Relaxed surfaces of Li2Ni2B (Immm)

Miller indices refer to the conventional cell with roughly a = 2.8 Å, b = 5.1 Å, c = 8.1 Å. A slab's termination, or an adsorbate's site, needn't be the most stable one. Unless it was free, the lattice is the bulk crystal's, which may come from another functional.

A (001) slab (4 B, 8 Li and 8 Ni atoms), relaxed in r2SCAN:
20
Lattice="2.7639 0 0 0 4.9357 0 0 0 30.3533" pbc="T T F"
Li 0 0 7.241
Ni 1.382 1.188 8.942
B 0 2.468 8.907
Ni 1.382 3.748 8.942
Li 0 0 10.844
Li 1.382 2.468 11.179
B 1.382 0 13.097
Ni 0 1.29 13.097
Ni 0 3.646 13.097
Li 1.382 2.468 15.011
Li 0 0 15.342
Ni 1.382 1.178 17.257
B 0 2.468 17.257
Ni 1.382 3.757 17.257
Li 0 0 19.174
Li 1.382 2.468 19.51
B 1.382 0 21.446
Ni 0 1.28 21.411
Ni 0 3.655 21.411
Li 1.382 2.468 23.113

A (011) slab (4 B, 8 Li and 8 Ni atoms), relaxed in r2SCAN:
20
Lattice="2.7639 0 0 1.382 4.8337 0 0 0 29.0832" pbc="T T F"
Li 1.382 0.612 6.809
Ni 1.382 3.104 7.156
B 2.764 2.391 8.198
Li 1.382 4.321 9.22
Ni 1.382 1.667 9.302
Li 2.764 2.739 11.222
Ni 1.382 0.459 11.315
B 1.382 4.633 12.422
Li 1.382 1.726 13.546
Ni 2.764 3.97 13.533
Li 2.764 0.176 15.537
Ni 2.764 2.766 15.55
B 1.382 2.103 16.661
Ni 2.764 1.442 17.769
Li 2.764 3.996 17.861
Ni 2.764 0.234 19.782
Li 1.382 2.415 19.864
B 2.764 4.344 20.886
Ni 1.382 3.632 21.927
Li 2.764 1.289 22.275

A (112) slab (6 B, 12 Li and 12 Ni atoms), relaxed in r2SCAN:
30
Lattice="5.0274 0 0 -1.6631 5.4069 0 0 0 25.4858" pbc="T T F"
Li 2.66 1.98 7.165
Ni -0.897 4.424 7.426
Li 1.607 4.642 7.367
B 0.184 0.768 7.56
Ni 0.146 2.531 8.115
Ni 1.393 0.601 9.098
Li 3.28 3.738 9.504
Li 3.866 0.987 9.631
B 1.198 2.378 9.655
Ni 0.87 4.199 10.076
Ni 2.171 2.31 11.266
Li 0.781 0.083 11.567
Li -0.319 2.706 11.742
B 1.856 4.132 11.687
Ni 3.323 0.517 12.229
Ni 2.899 3.955 13.257
Li 1.513 1.766 13.743
B 4.366 0.341 13.799
Li 0.414 4.39 13.919
Ni 4.05 2.163 14.22
Ni 0.325 0.273 15.409
B -0.004 2.095 15.83
Li 2.356 3.485 15.855
Li 2.942 0.735 15.982
Ni -0.199 3.871 16.388
Ni 1.049 1.941 17.371
B 1.01 3.704 17.926
Ni 2.091 0.048 18.06
Li 2.952 5.238 18.118
Li 3.562 2.493 18.32

A (114) slab (7 B, 14 Li and 14 Ni atoms), relaxed in r2SCAN:
35
Lattice="5.6569 0 0 0.1276 6.3669 0 0 0 24.8285" pbc="T T F"
Li 5.576 4.561 6.821
Ni 5.37 2.361 7.775
B 3.533 2.543 7.853
Li 1.66 0.569 8.079
Ni 1.826 3.217 8.143
Li 4.331 0.289 8.587
Ni 4.079 4.128 8.876
B 2.322 4.704 9.176
Ni 0.501 5.057 9.555
Li 0.213 2.298 10.013
Li 2.99 2.166 10.134
Ni 2.716 6.005 10.478
B 0.903 6.334 10.895
Ni 4.644 0.444 11.262
Li 4.466 4.242 11.436
Li 1.617 4.037 11.693
Ni 1.257 1.383 12.074
B 5.109 1.854 12.414
Ni 3.305 2.324 12.754
Li 3.072 6.038 13.136
Li 0.223 5.833 13.393
Ni 5.575 3.263 13.567
B 3.787 3.741 13.933
Ni 1.973 4.07 14.35
Li 1.572 1.542 14.695
Li 4.349 1.41 14.816
Ni 4.188 5.017 15.274
B 2.367 5.371 15.652
Ni 0.61 5.947 15.953
Li 0.231 3.419 16.242
Ni 2.736 0.491 16.686
Li 2.902 3.139 16.749
B 1.029 1.165 16.975
Ni 4.849 1.346 17.054
Li 4.77 5.514 18.008

A (125) slab (9 B, 18 Li and 18 Ni atoms), relaxed in r2SCAN:
45
Lattice="6.3681 0 0 1.6861 7.2164 0 0 0 24.3013" pbc="T T F"
Li 4.604 0.53 6.795
Li 6.492 4.397 7.143
Ni 3.136 4.322 7.281
Ni 2.243 0.699 7.438
B 2.507 2.53 7.377
Li 6.662 1.984 8.297
Ni 4.936 6.067 8.408
Ni 4.069 2.368 8.474
B 4.485 4.228 8.526
Li 2.14 6.349 8.526
Li 2.08 3.739 9.46
Ni 5.02 0.563 9.631
Ni 5.922 4.089 9.738
B 6.315 5.93 9.685
Li 2.343 0.899 9.854
Li 3.917 5.443 10.685
B 6.392 0.429 10.924
Ni 6.8 2.268 10.914
Ni 7.701 5.792 10.969
Li 4.188 2.62 11.062
Li 5.742 7.14 11.942
Ni 2.252 3.965 12.119
Ni 1.433 0.267 12.182
B 1.843 2.116 12.151
Li 5.998 4.308 12.359
Li 5.865 1.612 13.24
Ni 4.039 5.656 13.332
Ni 3.253 1.964 13.387
B 3.661 3.803 13.378
Li 1.454 6.005 13.616
Li 1.342 3.333 14.447
Ni 4.132 0.143 14.564
B 5.424 5.519 14.616
Ni 5.034 3.669 14.67
Li 1.605 0.493 14.842
B 5.568 0.004 15.775
Ni 5.985 1.864 15.827
Li 3.231 5.1 15.775
Ni 6.804 5.382 15.894
Li 3.392 2.248 16.004
B 1.178 1.702 16.924
Ni 1.442 3.533 16.864
Ni 2.235 7.126 17.021
Li 5.248 7.051 17.158
Li 5.45 3.702 17.506

A (021) slab (9 B, 18 Li and 18 Ni atoms), relaxed in r2SCAN:
45
Lattice="2.7639 0 0 0 17.3422 0 0 0 25.9946" pbc="T T F"
Ni 0 16.571 7.165
Li 0 14.079 7.416
Ni 1.382 11.849 8.237
B 1.382 16.173 8.346
Li 1.382 9.292 8.566
Li 0 1.152 8.736
Ni 0 7.058 9.427
B 0 11.397 9.418
Ni 0 15.699 9.571
Li 0 4.478 9.748
Li 1.382 13.512 9.988
B 1.382 6.61 10.611
Ni 1.382 10.921 10.648
Ni 1.382 2.349 10.667
Li 1.382 17.224 11.111
Li 0 8.733 11.162
Ni 0 14.956 11.78
B 0 1.93 11.871
Ni 0 6.177 11.859
Li 0 12.392 12.318
Li 1.382 4.049 12.452
Ni 1.382 10.203 12.88
B 1.382 14.533 12.997
Ni 1.382 1.52 13.114
Li 1.382 7.674 13.543
Li 0 16.673 13.677
Ni 0 5.547 14.135
B 0 9.793 14.123
Ni 0 14.11 14.215
Li 0 2.99 14.833
Li 1.382 11.841 14.884
Ni 1.382 0.803 15.347
Ni 1.382 9.374 15.327
B 1.382 5.113 15.383
Li 1.382 15.554 16.007
Li 0 7.245 16.246
Ni 0 13.366 16.423
B 0 0.326 16.576
Ni 0 4.665 16.568
Li 0 10.571 17.259
Li 1.382 2.431 17.429
B 1.382 12.892 17.649
Ni 1.382 17.217 17.757
Li 0 14.986 18.578
Ni 0 12.494 18.829

A (035) slab (9 B, 18 Li and 18 Ni atoms), relaxed in r2SCAN:
45
Lattice="2.7639 0 0 1.382 17.5422 0 0 0 25.2478" pbc="T T F"
Ni 1.382 15.081 7.123
Li 2.764 17.411 7.415
B 2.764 14.204 8.02
Li 2.764 11.426 8.099
Ni 1.382 2.213 8.315
Li 2.764 4.539 8.54
Ni 1.382 13.257 8.925
B 2.764 1.287 9.171
Li 1.382 15.805 9.434
Ni 2.764 6.84 9.477
Li 1.382 9.059 9.782
Ni 1.382 0.344 10.094
B 1.382 5.915 10.333
Ni 1.382 11.477 10.428
Li 1.382 2.897 10.631
Li 2.764 13.736 11.048
Ni 2.764 4.97 11.25
B 2.764 10.594 11.377
Ni 2.764 16.212 11.719
Li 2.764 7.517 11.833
Li 2.764 0.891 12.25
Ni 1.382 9.71 12.324
B 1.382 15.289 12.624
Ni 2.764 3.325 12.924
Li 1.382 12.144 12.998
Li 1.382 5.518 13.415
Ni 2.764 14.365 13.529
B 1.382 2.442 13.871
Ni 1.382 8.065 13.998
Li 2.764 16.842 14.199
Li 2.764 10.138 14.616
Ni 2.764 1.559 14.82
B 2.764 7.121 14.915
Ni 2.764 12.691 15.154
Li 2.764 3.976 15.466
Ni 1.382 6.195 15.77
Li 1.382 14.772 15.814
B 1.382 11.748 16.077
Ni 1.382 17.321 16.322
Li 1.382 8.497 16.708
Ni 2.764 10.822 16.933
Li 1.382 1.609 17.149
B 2.764 16.373 17.228
Li 2.764 13.166 17.832
Ni 1.382 15.496 18.124

A (031) slab (7 B, 14 Li and 14 Ni atoms), relaxed in r2SCAN:
35
Lattice="2.7639 0 0 1.382 12.7107 0 0 0 26.2726" pbc="T T F"
Ni 1.382 12.225 7.13
Li 1.382 9.764 7.626
B 2.764 11.946 8.344
Li 2.764 1.595 8.492
Ni 2.764 7.609 8.661
Li 2.764 5.049 9.196
Ni 1.382 11.596 9.61
B 1.382 7.278 9.88
Li 2.764 9.452 10.237
Ni 1.382 2.989 10.295
Li 1.382 0.567 10.983
Ni 2.764 6.946 11.156
B 2.764 2.686 11.533
Li 1.382 4.853 11.897
Ni 1.382 11.085 11.881
Li 1.382 8.591 12.674
Ni 1.382 2.4 12.811
B 2.764 10.794 13.136
Ni 2.764 6.477 13.461
Li 2.764 0.286 13.598
Li 2.764 4.024 14.376
Ni 1.382 10.503 14.392
B 1.382 6.191 14.74
Ni 1.382 1.932 15.117
Li 2.764 8.31 15.29
Ni 2.764 5.889 15.978
Li 2.764 12.136 16.035
B 2.764 1.599 16.392
Ni 1.382 9.992 16.663
Li 1.382 3.828 17.076
Ni 1.382 1.269 17.612
Li 1.382 7.283 17.78
B 2.764 9.642 17.929
Li 1.382 11.825 18.646
Ni 1.382 9.363 19.143

A (015) slab (7 B, 14 Li and 14 Ni atoms), relaxed in r2SCAN:
35
Lattice="2.7639 0 0 1.382 13.0205 0 0 0 24.6153" pbc="T T F"
Li 1.39 4.52 6.692
Ni 2.768 8.501 7.222
B 1.386 7.326 7.66
Ni 2.769 6.075 8.029
Li 1.383 0.061 8.114
Li 1.385 10.293 8.561
Ni 2.778 3.835 8.715
B 1.396 2.628 9.127
Ni 2.777 1.441 9.602
Li 2.754 8.096 9.66
Li 1.388 5.619 10.163
Ni 1.361 12.204 10.225
B 2.742 10.996 10.687
Ni 1.36 9.782 11.131
Li 2.75 3.384 11.253
Li 1.381 0.911 11.761
Ni 1.364 7.548 11.875
B 2.747 6.322 12.286
Ni 1.365 5.097 12.697
Li 1.384 11.735 12.812
Li 2.746 9.262 13.319
Ni 1.37 2.863 13.44
B 2.752 1.649 13.885
Ni 1.371 0.442 14.348
Li 1.386 7.027 14.409
Li 2.756 4.55 14.911
Ni 2.777 11.204 14.971
B 1.396 10.017 15.445
Ni 2.778 8.809 15.857
Li 1.384 2.352 16.011
Ni 2.768 6.568 16.543
Li 1.386 12.585 16.459
B 1.385 5.317 16.912
Ni 2.767 4.142 17.351
Li 1.39 8.123 17.88

A (013) slab (6 B, 12 Li and 12 Ni atoms), relaxed in r2SCAN:
30
Lattice="2.7639 0 0 1.382 8.4904 0 0 0 27.4027" pbc="T T F"
Li 2.764 1.513 7.096
Ni 1.382 5.279 7.102
B 2.764 4.214 7.76
Li 2.764 7.294 8.074
Ni 1.382 3.064 8.378
Ni 1.382 0.955 9.365
Li 1.382 5.342 9.576
B 1.382 8.353 10.053
Li 2.764 2.98 10.546
Ni 2.764 7.246 10.723
Ni 2.764 5.195 11.864
Li 1.382 0.984 12
B 1.382 4.068 12.5
Li 1.382 7.16 12.963
Ni 2.764 2.945 13.133
Ni 2.764 0.89 14.27
Li 2.764 5.165 14.439
B 2.764 8.257 14.903
Li 1.382 2.851 15.402
Ni 1.382 7.13 15.538
Ni 1.382 5.079 16.679
Li 2.764 0.855 16.856
B 2.764 3.972 17.35
Li 2.764 6.983 17.827
Ni 1.382 2.88 18.038
Ni 1.382 0.77 19.025
Li 1.382 5.031 19.328
B 1.382 8.111 19.642
Li 2.764 2.322 20.307
Ni 2.764 7.046 20.3
